Relaxed structures from a DFT study of interstitial H in amorphous In-Ga oxide (In:Ga = 1:5)

They can include metastable forms and reference structures, such as a clean host or a free molecule. Learned potentials proposed many of the starting structures, and made any amorphous part.

A periodic cell (Ga60HIn12O108, charge +1), relaxed in HSE06:
181
Lattice="12.9607 0 0 0 12.9607 0 0 0 12.9607" pbc="T T T"
O 4.92 11.829 0.132
O 12.852 2.254 0.243
O 3.296 4.973 0.247
Ga 5.502 1.004 0.354
Ga 11.938 3.884 0.395
O 10.619 9.841 0.553
Ga 4.518 6.291 0.778
O 5.248 2.91 0.918
Ga 3.123 12.278 0.924
O 0.552 4.942 0.958
O 10.829 6.829 1.001
O 7.884 10.838 0.982
Ga 8.618 12.662 1.023
O 7.854 7.28 1.118
O 3.486 7.769 1.076
Ga 11.598 11.811 1.203
Ga 9.346 2.965 1.25
O 7.862 4.039 1.344
O 5.612 9.404 1.298
O 1.043 7.942 1.355
In 12.102 8.585 1.442
O 2.301 2.651 1.587
Ga 6.149 11.226 1.559
O 4.281 0.588 1.73
O 2.647 10.575 1.692
O 6.843 0.085 1.807
Ga 0.566 1.527 1.833
O 10.732 4.083 1.946
O 1.648 12.939 1.941
O 8.962 1.372 1.974
O 5.784 5.665 1.969
O 12.685 10.568 2.005
O 9.981 11.808 2.233
O 12.032 0.427 2.259
Ga 6.142 3.869 2.263
Ga 1.533 4.181 2.278
Ga 4.084 9.515 2.272
In 9.336 9.792 2.301
Ga 10.355 5.859 2.472
Ga 3.69 2.083 2.591
Ga 1.192 11.32 2.718
Ga 2.057 7.338 2.775
Ga 7.32 7.158 2.886
O 2.55 5.525 3.023
O 4.981 11.13 3.046
O 0.347 2.992 3.105
O 10.948 8.543 3.206
Ga 7.525 1.052 3.31
O 7.791 8.993 3.352
O 4.471 3.541 3.477
O 8.828 6.138 3.545
O 3.391 8.439 3.547
O 6.883 2.789 3.657
O 11.674 5.788 3.744
In 10.776 0.122 3.85
O 0.828 7.526 4.139
O 3.416 1.076 4.172
O 6.034 7.181 4.225
Ga 4.612 12.511 4.224
In 11.823 3.704 4.314
O 8.883 0.666 4.459
Ga 3.679 4.967 4.457
Ga 11.849 7.513 4.524
O 0.845 11.378 4.513
O 6.261 0.265 4.708
O 9.884 3.847 5.024
Ga 7.209 9.407 5.051
O 11.415 1.609 5.233
Ga 4.184 8.159 5.192
O 10.911 11.429 5.188
Ga 6.075 3.078 5.312
Ga 9.481 5.6 5.278
O 2.551 3.889 5.57
O 5.418 4.825 5.58
O 3.483 6.458 5.577
O 5.452 9.439 5.617
Ga 12.458 10.522 5.557
O 7.96 10.952 5.646
O 3.762 11.739 5.633
Ga 3.149 2.15 5.662
Ga 6.681 6.568 5.805
O 10.689 6.825 5.944
Ga 1.408 7.841 5.883
O 12.543 8.726 5.895
In 9.267 1.981 6.008
O 7.915 8.008 6.034
O 12.789 3.762 6.205
In 1.883 12.197 6.2
Ga 7.072 12.485 6.23
O 2.807 8.936 6.291
O 4.835 2.203 6.421
O 8.017 5.48 6.444
O 7.418 2.778 6.589
Ga 9.638 11.478 6.59
O 2.086 1.193 6.761
O 0.678 6.416 6.811
Ga 12.051 2.236 6.894
O 8.648 0.072 7.018
Ga 1.333 4.662 6.951
Ga 4.457 5.556 7.15
O 0.418 11.056 7.077
O 5.566 7.026 7.223
In 4.425 10.452 7.152
O 9.833 9.712 7.335
Ga 8.723 8.32 7.614
O 5.861 12.081 7.612
O 10.398 2.47 7.67
Ga 7.519 4.238 7.713
In 11.78 7.077 7.709
O 12.866 1.044 7.993
O 2.943 5.169 8.043
O 10.946 11.78 8.028
Ga 5.031 2.584 8.241
O 2.679 11.286 8.229
O 5.721 4.325 8.265
Ga 1.597 1.767 8.522
O 1.004 3.609 8.574
O 9.717 7.141 8.635
Ga 1.013 10.238 8.614
O 7.437 9.032 8.764
O 12.248 8.954 8.791
Ga 10.849 10.136 8.82
Ga 5.926 7.882 8.866
O 4.704 9.344 8.861
O 3.363 2.475 8.953
O 8.809 4.325 9.025
H 3.096 11.755 8.967
Ga 12.101 12.746 9.043
O 1.786 8.724 9.315
Ga 6.094 12.706 9.333
O 6.103 1.612 9.38
Ga 9.984 2.843 9.407
O 12.492 6.14 9.441
Ga 2.754 4.16 9.596
O 6.979 6.449 9.666
Ga 8.762 6.051 9.775
O 4.507 6.98 9.841
O 0.168 11.372 9.881
O 1.613 0.776 10.039
Ga 3.469 8.492 9.975
O 7.67 11.958 10.03
Ga 12.742 4.429 10.126
O 10.868 0.415 10.225
O 11.592 3.031 10.201
O 8.69 1.831 10.251
Ga 7.815 10.044 10.291
O 9.862 10.418 10.347
O 4.481 12.245 10.265
In 0.213 7.911 10.504
Ga 5.571 5.57 10.606
Ga 9.079 0.03 10.695
O 4.213 4.3 10.795
Ga 7.047 2.4 10.907
Ga 3.104 0.5 10.961
O 1.481 4.329 10.967
O 6.186 9.888 11.249
O 6.762 4.159 11.363
O 11.331 7.983 11.497
Ga 4.657 10.833 11.538
O 9.173 5.864 11.558
O 8.428 8.747 11.572
O 3.469 9.399 11.617
O 1.731 7.084 11.727
Ga 0.704 11.367 11.704
Ga 10.13 9.334 11.832
O 12.063 5.099 11.908
In 11.432 1.272 12.017
O 6.857 1.091 12.141
O 3.986 1.636 12.073
O 0.71 9.571 12.08
O 2.383 12.142 12.141
Ga 10.809 6.373 12.183
O 5.781 6.564 12.322
Ga 4.082 3.437 12.469
Ga 1.579 5.414 12.456
O 9.593 12.893 12.465
O 12.351 12.323 12.568
O 10.322 2.924 12.679
Ga 2.146 8.569 12.849
In 6.775 8.575 12.798
In 7.575 5.483 12.897

A periodic cell (Ga60HIn12O108, charge +1), relaxed in r2SCAN:
181
Lattice="12.9607 0 0 0 12.9607 0 0 0 12.9607" pbc="T T T"
O 4.937 11.821 0.139
Ga 5.473 0.953 0.327
O 12.91 2.286 0.262
O 3.292 5.008 0.269
Ga 11.971 3.901 0.447
O 10.598 9.859 0.529
Ga 4.538 6.308 0.785
O 7.847 10.751 0.915
Ga 3.108 12.287 0.904
O 5.206 2.914 1.015
O 0.567 4.98 1.019
O 10.794 6.772 0.999
Ga 8.605 12.643 1.004
O 7.885 7.341 1.136
O 3.449 7.746 1.125
Ga 9.366 2.952 1.241
Ga 11.552 11.794 1.153
O 7.907 4.081 1.318
O 1.016 7.948 1.304
O 5.578 9.364 1.312
In 12.066 8.574 1.407
O 2.379 2.681 1.555
O 2.611 10.564 1.638
Ga 6.137 11.192 1.572
O 6.865 0.02 1.815
O 4.292 0.566 1.751
Ga 0.566 1.509 1.848
O 1.641 12.929 1.95
O 8.945 1.37 1.96
O 10.744 4.047 2.009
O 5.823 5.717 2.022
O 12.637 10.567 2.015
O 12.001 0.423 2.228
Ga 6.227 3.902 2.25
O 9.928 11.781 2.218
Ga 1.586 4.175 2.29
Ga 4.045 9.54 2.265
In 9.277 9.742 2.287
Ga 10.266 5.842 2.477
Ga 3.782 2.136 2.57
Ga 2.072 7.329 2.695
Ga 1.165 11.298 2.717
Ga 7.218 7.16 2.876
O 2.622 5.527 3.021
O 0.398 2.974 3.116
O 4.965 11.113 3.056
O 10.878 8.512 3.171
Ga 7.511 1.051 3.292
O 7.686 8.995 3.371
O 6.935 2.821 3.638
O 4.527 3.546 3.622
O 8.72 6.122 3.552
O 3.324 8.512 3.574
In 10.743 0.084 3.825
O 11.551 5.778 3.79
O 0.782 7.417 4.03
O 3.394 1.118 4.138
Ga 4.561 12.532 4.194
In 11.794 3.669 4.279
O 5.906 7.21 4.277
O 8.843 0.627 4.456
Ga 3.653 5.021 4.532
Ga 11.781 7.514 4.511
O 0.927 11.233 4.54
O 6.212 0.315 4.681
O 9.846 3.835 5.02
Ga 4.304 8.135 5.104
Ga 7.153 9.452 5.085
O 11.39 1.587 5.2
Ga 5.976 3.104 5.241
O 10.91 11.399 5.175
Ga 9.455 5.591 5.273
H 2.389 9.707 5.458
Ga 3.108 2.174 5.627
O 2.504 3.921 5.568
O 5.338 4.898 5.649
O 3.316 6.595 5.582
Ga 12.453 10.458 5.558
O 7.937 10.988 5.643
O 3.707 11.719 5.572
Ga 1.463 7.565 5.739
O 5.398 9.489 5.71
Ga 6.651 6.568 5.838
O 12.55 8.649 5.845
In 9.237 1.988 5.987
O 10.604 6.859 5.957
O 7.865 8.015 6.018
O 2.613 9.03 6.12
O 12.758 3.72 6.199
Ga 7.08 12.56 6.188
In 1.853 12.221 6.309
O 4.782 2.243 6.425
O 7.35 2.777 6.53
O 7.987 5.476 6.457
Ga 9.631 11.486 6.583
O 2.039 1.262 6.751
O 0.663 6.331 6.815
Ga 12.035 2.182 6.871
O 8.65 0.103 7.015
Ga 1.303 4.584 6.976
O 0.291 11.062 7.107
O 5.516 7.049 7.238
Ga 4.513 5.515 7.325
O 9.847 9.695 7.284
In 4.448 10.653 7.275
Ga 8.738 8.302 7.578
O 5.896 12.202 7.613
O 10.39 2.448 7.666
Ga 7.518 4.188 7.7
In 11.774 7.073 7.693
O 12.861 0.997 7.975
O 2.942 5.11 8.077
O 2.676 11.385 8.127
O 10.854 11.798 8.061
Ga 5.021 2.549 8.249
O 5.727 4.306 8.318
Ga 1.576 1.731 8.551
O 1 3.577 8.605
O 9.703 7.125 8.624
Ga 1.205 10.351 8.579
O 7.445 9.051 8.72
O 12.195 8.881 8.788
Ga 10.868 10.115 8.783
Ga 5.933 7.907 8.881
O 4.693 9.342 8.87
O 3.374 2.397 9.023
O 8.798 4.292 9.019
Ga 12.105 12.696 9.025
O 1.808 8.742 9.268
O 6.164 1.662 9.389
Ga 9.999 2.818 9.408
O 12.491 6.12 9.446
Ga 6.153 12.757 9.363
Ga 2.769 4.107 9.65
O 6.97 6.462 9.68
Ga 8.752 6.034 9.752
O 4.495 6.948 9.825
O 0.177 11.344 9.857
Ga 3.465 8.475 9.992
O 7.716 11.966 10.025
O 1.535 0.843 10.135
Ga 12.763 4.419 10.134
O 10.909 0.415 10.224
O 11.607 3.017 10.22
O 8.727 1.82 10.302
Ga 7.845 10.043 10.256
O 9.882 10.418 10.328
O 4.587 12.307 10.316
In 0.224 7.948 10.463
Ga 5.568 5.565 10.643
Ga 9.143 0.002 10.7
O 4.229 4.264 10.845
Ga 3.127 0.488 10.879
Ga 7.086 2.428 10.939
O 1.496 4.306 11.008
O 6.21 9.904 11.219
O 6.807 4.192 11.377
O 9.225 5.836 11.52
O 8.454 8.696 11.512
Ga 4.668 10.848 11.512
O 11.389 7.985 11.566
O 3.506 9.382 11.637
O 1.759 7.102 11.695
Ga 0.729 11.395 11.669
Ga 10.145 9.322 11.802
O 12.135 5.099 11.934
In 11.519 1.317 11.981
O 0.719 9.596 12.048
O 3.977 1.612 12.093
O 2.428 12.127 12.102
O 6.888 1.133 12.198
Ga 10.847 6.351 12.166
O 5.789 6.586 12.34
Ga 4.001 3.41 12.541
Ga 1.552 5.451 12.467
O 9.634 12.852 12.481
O 12.39 12.347 12.562
O 10.369 2.948 12.689
Ga 2.137 8.603 12.833
In 6.835 8.666 12.81
In 7.63 5.551 12.871

A periodic cell (Ga60HIn12O108, charge +1), relaxed in HSE06:
181
Lattice="12.9607 0 0 0 12.9607 0 0 0 12.9607" pbc="T T T"
O 4.928 11.828 0.143
O 3.298 4.984 0.247
Ga 5.468 0.973 0.322
O 12.869 2.263 0.273
Ga 11.95 3.89 0.419
O 10.607 9.847 0.554
Ga 4.526 6.29 0.793
Ga 3.099 12.296 0.914
O 5.2 2.918 0.981
O 0.565 4.962 0.976
O 10.798 6.803 1
O 7.862 10.788 0.965
Ga 8.613 12.648 1.022
O 7.848 7.309 1.131
O 3.446 7.734 1.107
Ga 9.348 2.959 1.231
Ga 11.581 11.794 1.199
O 7.877 4.068 1.309
O 1.018 7.963 1.31
O 5.58 9.388 1.301
In 12.073 8.578 1.436
O 2.325 2.661 1.606
Ga 6.14 11.218 1.564
O 4.278 0.583 1.73
O 2.624 10.586 1.668
O 6.856 0.052 1.809
Ga 0.56 1.519 1.861
O 8.945 1.378 1.957
O 10.719 4.077 1.956
O 5.793 5.703 2.032
O 12.659 10.562 2.04
O 1.634 12.933 1.963
Ga 6.192 3.893 2.244
O 9.95 11.789 2.232
O 12.018 0.412 2.271
Ga 1.547 4.182 2.284
Ga 4.059 9.563 2.267
In 9.292 9.764 2.301
Ga 10.287 5.85 2.469
Ga 3.751 2.123 2.576
Ga 2.079 7.335 2.689
Ga 1.179 11.308 2.738
Ga 7.245 7.157 2.884
O 2.594 5.523 3.009
O 0.345 3.003 3.11
O 4.979 11.129 3.051
O 10.887 8.52 3.183
Ga 7.515 1.059 3.291
O 7.723 8.986 3.378
O 8.745 6.128 3.547
O 6.904 2.813 3.631
O 4.505 3.543 3.585
O 3.352 8.502 3.552
O 11.562 5.778 3.785
In 10.754 0.086 3.853
O 0.791 7.424 4.025
O 3.418 1.104 4.148
Ga 4.587 12.528 4.212
In 11.799 3.685 4.313
O 5.94 7.211 4.278
O 8.859 0.65 4.445
Ga 3.641 5.003 4.507
Ga 11.79 7.515 4.514
O 0.946 11.234 4.556
O 6.238 0.296 4.691
O 9.857 3.84 5.019
Ga 4.315 8.123 5.088
Ga 7.171 9.442 5.086
O 11.387 1.591 5.217
Ga 5.989 3.106 5.245
O 10.931 11.404 5.193
Ga 9.465 5.596 5.266
H 2.398 9.69 5.451
Ga 3.116 2.161 5.634
O 2.511 3.907 5.567
O 5.334 4.886 5.621
O 3.329 6.582 5.551
Ga 12.473 10.461 5.573
O 7.952 10.976 5.648
O 3.728 11.708 5.578
Ga 1.472 7.554 5.729
O 5.41 9.47 5.703
Ga 6.662 6.578 5.844
O 12.558 8.653 5.838
In 9.245 1.989 5.982
O 10.631 6.842 5.957
O 7.87 8.02 6.045
O 2.629 9.005 6.095
O 12.763 3.714 6.208
Ga 7.098 12.542 6.195
In 1.88 12.206 6.313
O 4.795 2.237 6.413
O 7.988 5.468 6.431
O 7.367 2.78 6.519
Ga 9.65 11.481 6.595
O 2.041 1.242 6.744
O 0.662 6.33 6.802
Ga 12.029 2.186 6.886
O 8.671 0.096 6.997
Ga 1.308 4.588 6.97
O 0.318 11.064 7.114
O 5.518 7.028 7.237
Ga 4.516 5.494 7.286
O 9.838 9.703 7.313
In 4.471 10.645 7.266
Ga 8.733 8.313 7.607
O 5.916 12.181 7.619
O 10.378 2.455 7.66
Ga 7.524 4.193 7.684
In 11.778 7.076 7.695
O 12.858 1.013 7.992
O 2.946 5.133 8.057
O 2.701 11.368 8.113
O 10.877 11.789 8.073
Ga 5.027 2.548 8.237
O 5.733 4.297 8.279
Ga 1.588 1.736 8.539
O 1.014 3.582 8.591
O 9.692 7.109 8.618
Ga 1.22 10.375 8.596
O 12.183 8.871 8.792
O 7.444 9.036 8.758
O 4.696 9.335 8.849
Ga 10.869 10.114 8.803
Ga 5.925 7.898 8.877
O 3.375 2.43 8.981
O 8.786 4.297 9.014
Ga 12.104 12.71 9.04
O 1.8 8.762 9.284
O 6.152 1.65 9.38
Ga 9.991 2.829 9.402
O 12.499 6.13 9.434
Ga 6.147 12.745 9.37
Ga 2.755 4.12 9.618
O 6.961 6.452 9.677
Ga 8.742 6.03 9.755
O 4.497 6.975 9.845
O 0.186 11.361 9.868
Ga 3.466 8.499 9.983
O 7.711 11.962 10.038
O 1.572 0.834 10.107
Ga 12.746 4.433 10.133
O 10.901 0.415 10.241
O 11.594 3.038 10.196
O 8.714 1.826 10.281
Ga 7.843 10.042 10.285
O 9.877 10.4 10.34
O 4.587 12.293 10.328
In 0.215 7.95 10.46
Ga 5.559 5.582 10.643
Ga 9.123 0.02 10.704
O 4.221 4.284 10.809
Ga 3.13 0.471 10.893
Ga 7.074 2.426 10.922
O 1.486 4.324 10.981
O 6.205 9.894 11.24
O 6.78 4.184 11.375
O 9.201 5.857 11.53
O 11.372 7.987 11.546
Ga 4.673 10.844 11.532
O 8.444 8.728 11.564
O 3.497 9.391 11.632
O 1.733 7.097 11.698
Ga 0.719 11.388 11.685
Ga 10.146 9.325 11.826
O 12.088 5.093 11.922
In 11.477 1.278 12.02
O 0.722 9.592 12.045
O 3.975 1.623 12.074
O 2.408 12.139 12.121
O 6.865 1.136 12.174
Ga 10.831 6.367 12.174
O 5.782 6.57 12.348
Ga 4.047 3.421 12.487
Ga 1.571 5.437 12.452
O 9.61 12.869 12.479
O 12.371 12.325 12.584
O 10.348 2.921 12.679
Ga 2.131 8.585 12.822
In 6.803 8.63 12.813
In 7.614 5.529 12.869

A periodic cell (Ga60HIn12O108, charge +1), relaxed in r2SCAN:
181
Lattice="12.9607 0 0 0 12.9607 0 0 0 12.9607" pbc="T T T"
In 7.514 5.566 0.021
O 0.024 2.409 0.221
O 3.534 4.906 0.206
O 4.923 11.817 0.185
Ga 5.502 0.871 0.406
Ga 12.19 4.044 0.495
O 10.515 9.814 0.499
Ga 4.577 6.327 0.824
O 0.755 5.084 0.936
O 7.783 10.686 0.938
Ga 11.403 11.998 0.948
Ga 3.073 12.288 0.928
O 10.822 6.825 0.984
Ga 8.527 12.611 0.99
O 5.283 2.792 1.115
O 7.892 7.384 1.143
O 3.403 7.676 1.142
Ga 9.406 2.88 1.161
O 7.976 4.03 1.307
O 5.489 9.336 1.349
O 1.018 8.069 1.399
In 12.063 8.679 1.371
Ga 6.1 11.141 1.629
O 2.316 2.66 1.681
O 10.749 4.083 1.711
O 2.575 10.588 1.69
O 4.249 0.53 1.799
Ga 0.558 1.563 1.833
O 12.52 10.733 1.837
O 1.584 -0.001 1.914
O 8.882 1.347 1.907
O 5.939 5.636 1.884
O 6.829 12.925 1.879
O 11.922 0.553 2.128
O 9.889 11.809 2.21
Ga 6.295 3.845 2.294
Ga 1.607 4.215 2.319
In 9.323 9.78 2.322
Ga 10.301 5.822 2.411
Ga 4.006 9.572 2.38
Ga 3.822 2.173 2.543
Ga 1.04 11.345 2.651
Ga 2.046 7.343 2.765
Ga 7.311 7.206 2.904
O 0.252 3.104 2.997
O 2.652 5.549 3.021
O 4.961 11.102 3.123
O 10.946 8.553 3.182
Ga 7.533 1.034 3.307
O 7.732 9.039 3.386
O 8.796 6.111 3.513
O 4.591 3.576 3.59
O 3.312 8.47 3.625
O 6.997 2.805 3.696
O 11.62 5.732 3.678
In 10.791 0.067 3.791
O 3.414 1.175 4.144
O 0.789 7.399 4.136
O 5.992 7.152 4.193
Ga 4.557 12.592 4.174
O 8.899 0.618 4.426
In 11.823 3.694 4.365
Ga 3.714 5.016 4.509
Ga 11.81 7.468 4.473
O 0.751 11.367 4.471
O 6.216 0.351 4.702
O 9.847 3.809 4.982
Ga 7.089 9.412 5.082
O 11.433 1.57 5.211
O 10.833 11.384 5.153
Ga 5.997 3.052 5.28
Ga 9.427 5.563 5.255
Ga 4.037 8.241 5.323
O 2.496 3.912 5.511
Ga 12.393 10.491 5.541
O 5.42 4.844 5.642
O 3.721 11.793 5.566
Ga 3.094 2.167 5.662
O 3.457 6.484 5.656
O 5.357 9.453 5.738
O 7.853 10.963 5.666
Ga 6.626 6.535 5.786
O 10.661 6.767 5.905
Ga 1.313 7.805 5.888
O 12.481 8.686 5.858
In 9.234 1.956 5.967
O 7.855 7.985 5.995
In 1.831 12.186 6.218
Ga 7.02 12.546 6.22
O 12.762 3.723 6.255
O 2.627 8.972 6.351
O 4.763 2.235 6.478
O 7.997 5.464 6.463
Ga 9.549 11.442 6.545
O 7.37 2.736 6.566
O 1.997 1.246 6.765
O 0.637 6.364 6.836
Ga 12.046 2.158 6.886
Ga 1.332 4.629 6.946
O 8.617 0.086 6.994
O 0.243 11.099 7.094
Ga 4.47 5.545 7.22
In 4.36 10.657 7.245
O 5.567 7.022 7.256
O 9.789 9.639 7.258
Ga 8.67 8.258 7.579
O 5.857 12.189 7.642
O 10.378 2.43 7.654
Ga 7.482 4.183 7.699
In 11.724 7.038 7.7
O 12.835 0.982 8.027
O 2.953 5.035 8.032
O 10.774 11.738 8.034
O 2.632 11.476 8.115
Ga 5.012 2.546 8.306
O 5.702 4.29 8.296
Ga 1.217 10.367 8.525
Ga 1.538 1.704 8.574
O 1.027 3.56 8.596
O 9.639 7.062 8.616
O 7.413 9.04 8.733
O 12.147 8.849 8.783
Ga 10.795 10.047 8.755
Ga 5.88 7.949 8.851
O 4.684 9.432 8.892
Ga 12.068 12.584 8.94
O 3.37 2.25 9.135
O 8.728 4.229 9.086
O 1.763 8.792 9.307
O 6.202 1.647 9.425
Ga 9.975 2.769 9.384
Ga 6.152 12.729 9.382
O 12.475 6.143 9.461
Ga 2.707 4.059 9.602
O 6.912 6.424 9.7
Ga 8.691 6.004 9.784
O 4.434 7.058 9.8
O 0.231 11.36 9.835
Ga 3.435 8.587 9.999
O 7.753 11.99 10.048
O 11.647 3.018 10.127
O 10.974 0.411 10.202
Ga 12.744 4.487 10.165
O 1.389 1.073 10.347
Ga 7.792 10.065 10.258
O 9.871 10.434 10.324
O 4.557 12.365 10.332
O 8.802 1.803 10.477
In 0.202 7.96 10.488
Ga 5.446 5.71 10.62
O 4.182 4.367 10.688
Ga 9.286 12.843 10.795
Ga 3.131 0.635 10.902
Ga 7.061 2.281 11.02
O 1.47 4.328 10.997
O 6.179 9.965 11.249
In 12.258 1.421 11.532
O 11.301 7.939 11.483
O 8.398 8.683 11.467
Ga 4.627 10.909 11.533
O 9.103 5.758 11.572
O 6.455 3.943 11.678
O 1.781 7.109 11.716
O 3.461 9.443 11.666
Ga 0.778 11.364 11.655
H 9.675 2.307 11.84
Ga 10.089 9.296 11.78
O 11.949 5.017 11.912
O 4.152 1.675 12.059
O 0.687 9.576 12.073
O 2.458 12.183 12.082
Ga 10.743 6.346 12.179
O 6.975 0.988 12.303
O 5.77 6.633 12.31
Ga 4.556 3.481 12.357
Ga 1.868 5.417 12.427
O 12.512 12.461 12.469
O 10.311 2.503 12.557
O 9.697 12.51 12.56
Ga 2.137 8.589 12.878
In 6.856 8.766 12.867

A periodic cell (Ga60HIn12O108, charge +1), relaxed in HSE06:
181
Lattice="12.9607 0 0 0 12.9607 0 0 0 12.9607" pbc="T T T"
In 7.493 5.559 0.028
O 3.522 4.912 0.19
O 4.937 11.807 0.177
O 12.842 2.378 0.26
Ga 5.486 0.884 0.36
Ga 12.185 4.074 0.525
O 10.581 9.855 0.515
Ga 4.564 6.335 0.806
O 0.763 5.068 0.915
Ga 3.072 12.278 0.938
O 10.84 6.834 0.979
O 7.817 10.693 0.968
Ga 8.562 12.625 0.999
O 5.252 2.793 1.076
O 3.413 7.701 1.119
Ga 11.49 11.902 1.068
Ga 9.338 2.921 1.215
O 7.892 7.359 1.152
O 7.904 4.037 1.328
O 5.519 9.356 1.348
O 1.024 8.045 1.384
In 12.079 8.649 1.395
Ga 6.118 11.167 1.619
O 4.246 0.539 1.743
O 2.269 2.644 1.684
O 10.704 4.117 1.689
O 2.602 10.601 1.735
Ga 0.547 1.56 1.848
O 8.911 1.355 1.94
O 5.903 5.648 1.877
O 12.583 10.668 1.938
O 6.856 12.942 1.861
O 1.584 12.957 1.927
O 11.958 0.5 2.192
O 9.921 11.81 2.214
Ga 6.205 3.857 2.294
Ga 1.595 4.217 2.313
In 9.342 9.791 2.332
Ga 10.316 5.855 2.418
Ga 4.036 9.574 2.374
Ga 3.804 2.161 2.504
Ga 1.097 11.349 2.707
Ga 2.045 7.356 2.766
Ga 7.343 7.213 2.916
O 0.217 3.13 2.981
O 2.608 5.558 3.026
O 4.98 11.12 3.109
O 10.928 8.527 3.17
Ga 7.533 1.032 3.312
O 7.771 9.038 3.398
O 4.54 3.61 3.498
O 8.82 6.12 3.519
O 3.337 8.461 3.604
O 6.935 2.786 3.68
O 11.628 5.74 3.685
In 10.787 0.088 3.827
O 3.468 1.173 4.121
O 0.786 7.433 4.133
O 6.031 7.156 4.193
Ga 4.588 12.581 4.193
O 8.906 0.648 4.437
In 11.833 3.713 4.386
Ga 3.708 5.005 4.482
Ga 11.81 7.48 4.485
O 0.787 11.392 4.511
O 6.255 0.306 4.7
O 9.862 3.818 4.984
Ga 7.113 9.405 5.089
O 11.436 1.588 5.229
O 10.858 11.403 5.167
Ga 6.049 3.06 5.301
Ga 9.444 5.569 5.254
Ga 4.039 8.232 5.306
O 2.523 3.904 5.521
Ga 3.121 2.159 5.641
O 5.429 4.826 5.604
O 3.498 6.469 5.626
Ga 12.42 10.521 5.562
O 3.736 11.782 5.565
O 5.369 9.437 5.72
O 7.888 10.948 5.673
Ga 6.635 6.543 5.788
O 12.476 8.717 5.838
O 10.681 6.761 5.919
Ga 1.283 7.835 5.892
In 9.263 1.962 5.983
O 7.864 7.989 6.019
O 12.782 3.729 6.246
In 1.864 12.182 6.24
Ga 7.057 12.524 6.218
O 2.64 8.948 6.333
O 4.803 2.21 6.427
O 8.002 5.463 6.437
O 7.409 2.748 6.575
Ga 9.583 11.44 6.568
O 2.008 1.238 6.725
O 0.624 6.378 6.827
Ga 12.067 2.174 6.899
O 8.648 0.079 6.992
Ga 1.336 4.644 6.95
O 0.293 11.085 7.107
Ga 4.461 5.539 7.179
In 4.382 10.636 7.224
O 5.573 7.002 7.253
O 9.791 9.655 7.292
Ga 8.686 8.266 7.595
O 5.873 12.163 7.617
O 10.397 2.461 7.658
Ga 7.494 4.21 7.692
In 11.717 6.995 7.729
O 12.851 0.998 8.03
O 2.932 5.105 8.02
O 10.843 11.732 8.033
O 2.676 11.46 8.111
Ga 5.033 2.555 8.249
O 5.71 4.291 8.245
Ga 1.592 1.702 8.546
O 1.01 3.564 8.588
O 9.631 7.043 8.614
Ga 1.243 10.409 8.562
Ga 5.881 7.933 8.843
O 12.128 8.8 8.792
O 7.427 9.005 8.762
Ga 10.833 10.053 8.766
O 4.7 9.423 8.87
O 3.383 2.378 9.001
Ga 12.078 12.634 8.98
O 8.73 4.251 9.077
O 1.759 8.818 9.321
O 6.166 1.618 9.39
Ga 9.959 2.793 9.379
Ga 6.129 12.701 9.355
O 12.462 6.099 9.478
Ga 2.709 4.089 9.567
O 6.903 6.41 9.698
Ga 8.681 6.01 9.798
O 4.439 7.08 9.808
O 0.202 11.361 9.855
Ga 3.441 8.605 9.98
O 7.721 11.954 10.014
O 10.897 0.391 10.198
O 1.547 0.932 10.208
O 11.594 2.987 10.196
Ga 12.737 4.427 10.174
Ga 7.821 10.031 10.272
O 9.872 10.406 10.316
O 4.58 12.307 10.345
O 8.745 1.823 10.427
In 0.204 7.942 10.476
Ga 5.434 5.731 10.63
O 4.168 4.402 10.681
Ga 9.176 12.869 10.758
Ga 3.161 0.545 10.915
Ga 6.998 2.284 10.976
O 1.472 4.324 10.978
O 6.214 9.923 11.27
O 11.323 7.942 11.502
O 8.443 8.702 11.526
O 9.087 5.782 11.587
Ga 4.674 10.864 11.551
O 6.434 3.941 11.657
O 1.764 7.105 11.707
O 3.469 9.441 11.651
Ga 0.757 11.388 11.669
In 11.813 1.381 11.762
H 9.453 2.341 11.843
Ga 10.136 9.32 11.796
O 11.924 5 11.924
O 4.163 1.671 12.005
O 0.701 9.593 12.075
O 2.433 12.173 12.124
Ga 10.741 6.348 12.175
O 6.947 0.999 12.257
Ga 4.54 3.485 12.324
O 5.776 6.628 12.312
Ga 1.866 5.41 12.4
O 10.109 2.547 12.537
O 12.441 12.425 12.514
O 9.632 12.606 12.506
Ga 2.134 8.582 12.858
In 6.896 8.769 12.899
